Relaxed surfaces of VCa2O3 (C2/m)

Miller indices refer to the conventional cell with roughly a = 5.7 Å, b = 9.8 Å, c = 5.6 Å, beta = 109.7°. A slab's termination, or an adsorbate's site, needn't be the most stable one. Unless it was free, the lattice is the bulk crystal's, which may come from another functional.

A (131) slab with H added as an adsorbate (16 Ca, 1 H, 24 O and 8 V atoms, net moment 1 μB), relaxed in r2SCAN+U with the first 12 atoms held:
49
Lattice="7.2888 0 0 -2.8802 8.7734 0 0 0 22.0832" pbc="T T F"
O 1.121 0.284 6.315
Ca 3.325 1.077 6.291
Ca 0.34 2.573 6.295
O 2.636 3.32 6.336
O -0.431 4.794 6.337
Ca 1.854 5.485 6.285
O 4.169 6.14 6.34
Ca 3.342 8.38 6.309
O 5.484 1.888 6.431
O 1.079 7.624 6.425
V 4.792 4.043 6.5
V -1.049 6.89 6.498
Ca 1.13 0.366 8.62
O 3.411 1.035 8.602
V 5.505 1.804 8.628
O 4.801 3.927 8.608
Ca 4.039 6.199 8.634
O -0.968 6.961 8.609
V 1.159 7.663 8.629
O 3.254 8.432 8.599
O 0.334 2.515 8.658
Ca 2.584 3.272 8.653
Ca -0.293 4.73 8.667
O 1.86 5.543 8.671
Ca 3.338 1.08 10.927
O 5.587 1.826 10.933
Ca 4.798 3.976 10.946
Ca -0.994 6.924 10.947
O 1.191 7.588 10.934
Ca 3.333 8.401 10.914
O 1.118 0.407 10.989
V 0.416 2.543 10.951
O 2.516 3.315 10.977
O -0.212 4.688 11
V 1.883 5.461 10.961
O 4.009 6.174 10.982
V 1.217 0.377 13.125
O 0.434 2.455 13.104
O 1.969 5.499 13.139
V 4.113 6.097 13.094
O 3.3 1.041 13.215
O -1.134 6.954 13.214
Ca 2.572 3.271 13.325
O 4.795 4.07 13.255
Ca -0.28 4.735 13.292
O 3.477 8.307 13.298
Ca 5.538 1.873 13.366
Ca 1.072 7.613 13.381
H 3.574 8.333 14.282

A (131) slab with H added as an adsorbate (16 Ca, 1 H, 24 O and 8 V atoms, net moment 1 μB), relaxed in r2SCAN+U with the first 12 atoms held:
49
Lattice="7.2888 0 0 -2.8802 8.7734 0 0 0 22.0832" pbc="T T F"
O 1.121 0.284 6.315
Ca 3.325 1.077 6.291
Ca 0.34 2.573 6.295
O 2.636 3.32 6.336
O -0.431 4.794 6.337
Ca 1.854 5.485 6.285
O 4.169 6.14 6.34
Ca 3.342 8.38 6.309
O 5.484 1.888 6.431
O 1.079 7.624 6.425
V 4.792 4.043 6.5
V -1.049 6.89 6.498
Ca 1.122 0.366 8.623
O 3.41 1.034 8.605
V 5.506 1.805 8.629
O 4.798 3.929 8.611
Ca 4.042 6.202 8.635
O -0.97 6.96 8.61
V 1.157 7.665 8.627
O 3.249 8.43 8.583
O 0.336 2.521 8.658
Ca 2.589 3.264 8.654
Ca -0.304 4.724 8.669
O 1.856 5.538 8.683
Ca 3.338 1.078 10.927
O 5.583 1.833 10.915
V 1.875 5.454 10.9
Ca -0.983 6.92 10.949
O 1.187 7.572 10.92
Ca 3.331 8.394 10.923
O 1.124 0.421 10.967
V 0.415 2.551 10.955
O 2.507 3.327 10.992
Ca 4.79 3.984 10.974
O -0.197 4.7 11.023
O 4.002 6.162 10.982
V 1.109 0.316 13.074
O 0.435 2.459 13.115
V 4.165 6.281 13.113
O 3.283 1.035 13.233
O 2.039 5.536 13.186
O -1.115 6.998 13.221
O 3.473 8.344 13.232
Ca 5.6 1.775 13.316
O 4.783 4.066 13.253
Ca 2.599 3.187 13.366
Ca -0.384 4.724 13.369
Ca 1.137 7.715 13.399
H 1.928 5.456 14.186

A (131) slab with H added as an adsorbate (16 Ca, 1 H, 24 O and 8 V atoms, net moment 1 μB), relaxed in r2SCAN+U with the first 12 atoms held:
49
Lattice="7.2888 0 0 -2.8802 8.7734 0 0 0 22.0832" pbc="T T F"
O 1.121 0.284 6.315
Ca 3.325 1.077 6.291
Ca 0.34 2.573 6.295
O 2.636 3.32 6.336
O -0.431 4.794 6.337
Ca 1.854 5.485 6.285
O 4.169 6.14 6.34
Ca 3.342 8.38 6.309
O 5.484 1.888 6.431
O 1.079 7.624 6.425
V 4.792 4.043 6.5
V -1.049 6.89 6.498
Ca 1.126 0.367 8.622
O 3.41 1.035 8.609
V 5.505 1.803 8.63
O 4.8 3.927 8.607
Ca 4.035 6.197 8.634
O -0.973 6.96 8.611
V 1.154 7.663 8.627
O 3.249 8.429 8.581
O 0.335 2.517 8.668
Ca 2.586 3.269 8.655
Ca -0.295 4.727 8.667
O 1.857 5.54 8.666
Ca 3.332 1.079 10.94
O 5.588 1.828 10.925
V 1.888 5.465 10.945
Ca -1.002 6.917 10.943
O 1.176 7.585 10.92
Ca 3.332 8.381 10.907
O 1.119 0.422 10.978
V 0.42 2.546 10.962
O 2.512 3.312 10.987
Ca 4.793 3.989 10.954
O -0.204 4.69 11.007
O 4.023 6.168 11.008
V 1.121 0.306 13.085
O 2.024 5.527 13.095
O 0.441 2.464 13.162
O 4.801 4.089 13.22
O -1.219 6.951 13.217
O 3.482 8.274 13.211
O 3.291 1.02 13.256
Ca 5.588 1.767 13.285
Ca 2.612 3.288 13.333
Ca -0.316 4.734 13.29
V 4.065 6.247 13.261
Ca 1.182 7.631 13.336
H 3.884 6.062 14.963

A (131) slab with H added as an adsorbate (16 Ca, 1 H, 24 O and 8 V atoms, net moment 1 μB), relaxed in r2SCAN+U with the first 12 atoms held:
49
Lattice="7.2888 0 0 -2.8802 8.7734 0 0 0 22.0832" pbc="T T F"
O 1.121 0.284 6.315
Ca 3.325 1.077 6.291
Ca 0.34 2.573 6.295
O 2.636 3.32 6.336
O -0.431 4.794 6.337
Ca 1.854 5.485 6.285
O 4.169 6.14 6.34
Ca 3.342 8.38 6.309
O 5.484 1.888 6.431
O 1.079 7.624 6.425
V 4.792 4.043 6.5
V -1.049 6.89 6.498
Ca 1.125 0.367 8.622
O 3.409 1.033 8.609
V 5.504 1.804 8.63
O 4.8 3.93 8.607
Ca 4.035 6.198 8.636
O -0.974 6.96 8.613
V 1.155 7.663 8.627
O 3.249 8.428 8.58
O 0.335 2.518 8.667
Ca 2.587 3.268 8.654
Ca -0.295 4.726 8.667
O 1.858 5.54 8.669
Ca 3.332 1.077 10.942
O 5.587 1.832 10.912
V 1.891 5.461 10.946
Ca -0.995 6.921 10.94
O 1.178 7.583 10.924
Ca 3.333 8.388 10.909
O 1.12 0.419 10.976
V 0.42 2.546 10.958
O 2.512 3.311 10.984
Ca 4.792 3.99 10.958
O -0.201 4.695 11.006
O 4.022 6.169 11.021
V 1.094 0.314 13.085
O 2.046 5.528 13.097
O 0.444 2.467 13.157
O 4.815 4.053 13.225
V 4.08 6.229 13.249
O -1.277 6.922 13.212
O 3.455 8.337 13.202
O 3.275 1.009 13.254
Ca 5.578 1.779 13.285
Ca 2.614 3.277 13.324
Ca -0.312 4.724 13.286
Ca 1.219 7.643 13.338
H 3.875 6.155 14.962

A (131) slab with H added as an adsorbate (16 Ca, 1 H, 24 O and 8 V atoms, net moment 1 μB), relaxed in r2SCAN+U with the first 12 atoms held:
49
Lattice="7.2888 0 0 -2.8802 8.7734 0 0 0 22.0832" pbc="T T F"
O 1.121 0.284 6.315
Ca 3.325 1.077 6.291
Ca 0.34 2.573 6.295
O 2.636 3.32 6.336
O -0.431 4.794 6.337
Ca 1.854 5.485 6.285
O 4.169 6.14 6.34
Ca 3.342 8.38 6.309
O 5.484 1.888 6.431
O 1.079 7.624 6.425
V 4.792 4.043 6.5
V -1.049 6.89 6.498
Ca 1.127 0.366 8.62
O 3.411 1.037 8.603
V 5.504 1.805 8.627
O 4.799 3.928 8.623
Ca 4.035 6.201 8.634
O -0.972 6.96 8.608
V 1.156 7.662 8.625
O 3.25 8.433 8.581
O 0.332 2.519 8.659
Ca 2.582 3.269 8.656
Ca -0.295 4.73 8.667
O 1.857 5.537 8.671
Ca 3.341 1.074 10.932
O 5.582 1.838 10.933
V 0.407 2.541 10.948
Ca 4.796 3.974 10.95
Ca -0.99 6.92 10.944
O 1.187 7.579 10.905
Ca 3.33 8.399 10.907
O 1.117 0.418 10.966
O 2.526 3.311 10.996
O -0.225 4.685 11.016
V 1.888 5.457 10.956
O 4.019 6.153 10.983
V 1.141 0.296 13.074
O 0.415 2.453 13.104
O 1.973 5.504 13.127
V 4.058 6.32 13.108
O 3.279 1.025 13.222
O -1.123 6.989 13.216
O 3.466 8.331 13.23
Ca 2.511 3.205 13.344
O 4.776 4.108 13.309
Ca -0.209 4.778 13.315
Ca 1.163 7.642 13.343
Ca 5.618 1.688 13.391
H 4.791 4.098 14.303

A (131) slab with H added as an adsorbate (16 Ca, 1 H, 24 O and 8 V atoms, net moment 1 μB), relaxed in r2SCAN+U with the first 12 atoms held:
49
Lattice="7.2888 0 0 -2.8802 8.7734 0 0 0 22.0832" pbc="T T F"
O 1.121 0.284 6.315
Ca 3.325 1.077 6.291
Ca 0.34 2.573 6.295
O 2.636 3.32 6.336
O -0.431 4.794 6.337
Ca 1.854 5.485 6.285
O 4.169 6.14 6.34
Ca 3.342 8.38 6.309
O 5.484 1.888 6.431
O 1.079 7.624 6.425
V 4.792 4.043 6.5
V -1.049 6.89 6.498
Ca 1.122 0.364 8.623
O 3.407 1.036 8.618
V 5.506 1.805 8.63
O 4.8 3.923 8.608
Ca 4.038 6.198 8.633
O -0.969 6.961 8.61
V 1.157 7.662 8.628
O 3.249 8.432 8.581
O 0.334 2.516 8.663
Ca 2.585 3.275 8.655
Ca -0.298 4.727 8.667
O 1.856 5.54 8.672
Ca 3.338 1.079 10.914
O 5.575 1.824 10.939
V 1.884 5.459 10.947
Ca -0.987 6.921 10.948
O 1.183 7.596 10.924
Ca 3.334 8.396 10.912
O 1.132 0.415 10.99
V 0.421 2.543 10.96
O 2.521 3.302 10.991
Ca 4.803 3.977 10.962
O -0.203 4.689 11.003
O 4.011 6.161 10.965
V 1.042 0.265 13.118
O 0.461 2.46 13.121
O 1.964 5.5 13.13
V 4.108 6.228 13.078
O 4.799 4.068 13.24
O -1.131 6.969 13.217
O 3.45 8.32 13.216
O 3.253 1.024 13.285
Ca 2.586 3.369 13.344
Ca -0.325 4.753 13.304
Ca 5.667 1.803 13.379
Ca 1.233 7.562 13.366
H 3.225 1.03 14.281

A (131) slab (16 Ca, 24 O and 8 V atoms), relaxed in r2SCAN+U with the first 12 atoms held:
48
Lattice="7.2888 0 0 -2.8802 8.7734 0 0 0 22.0832" pbc="T T F"
O 1.121 0.284 6.315
Ca 3.325 1.077 6.291
Ca 0.34 2.573 6.295
O 2.636 3.32 6.336
O -0.431 4.794 6.337
Ca 1.854 5.485 6.285
O 4.169 6.14 6.34
Ca 3.342 8.38 6.309
O 5.484 1.888 6.431
O 1.079 7.624 6.425
V 4.792 4.043 6.5
V -1.049 6.89 6.498
Ca 1.125 0.366 8.622
O 3.409 1.035 8.607
V 5.505 1.803 8.629
O 4.8 3.926 8.61
Ca 4.035 6.198 8.634
O -0.972 6.961 8.613
V 1.157 7.663 8.628
O 3.251 8.431 8.585
O 0.334 2.517 8.664
Ca 2.585 3.271 8.653
Ca -0.297 4.728 8.666
O 1.856 5.539 8.673
Ca 3.334 1.079 10.933
O 5.586 1.829 10.918
O 1.184 7.584 10.91
Ca 3.338 8.393 10.919
O 1.119 0.423 10.976
V 0.415 2.545 10.958
O 2.51 3.314 10.978
Ca 4.796 3.981 10.963
O -0.21 4.691 10.999
V 1.884 5.458 10.958
O 4.014 6.159 10.972
Ca -0.995 6.921 10.95
V 1.131 0.303 13.084
V 4.089 6.231 13.087
O 3.283 1.029 13.249
O 0.435 2.463 13.152
O 1.96 5.5 13.159
O -1.127 6.984 13.245
O 3.471 8.325 13.25
Ca 5.581 1.775 13.294
Ca 2.596 3.272 13.294
O 4.798 4.067 13.269
Ca -0.302 4.743 13.276
Ca 1.185 7.636 13.299
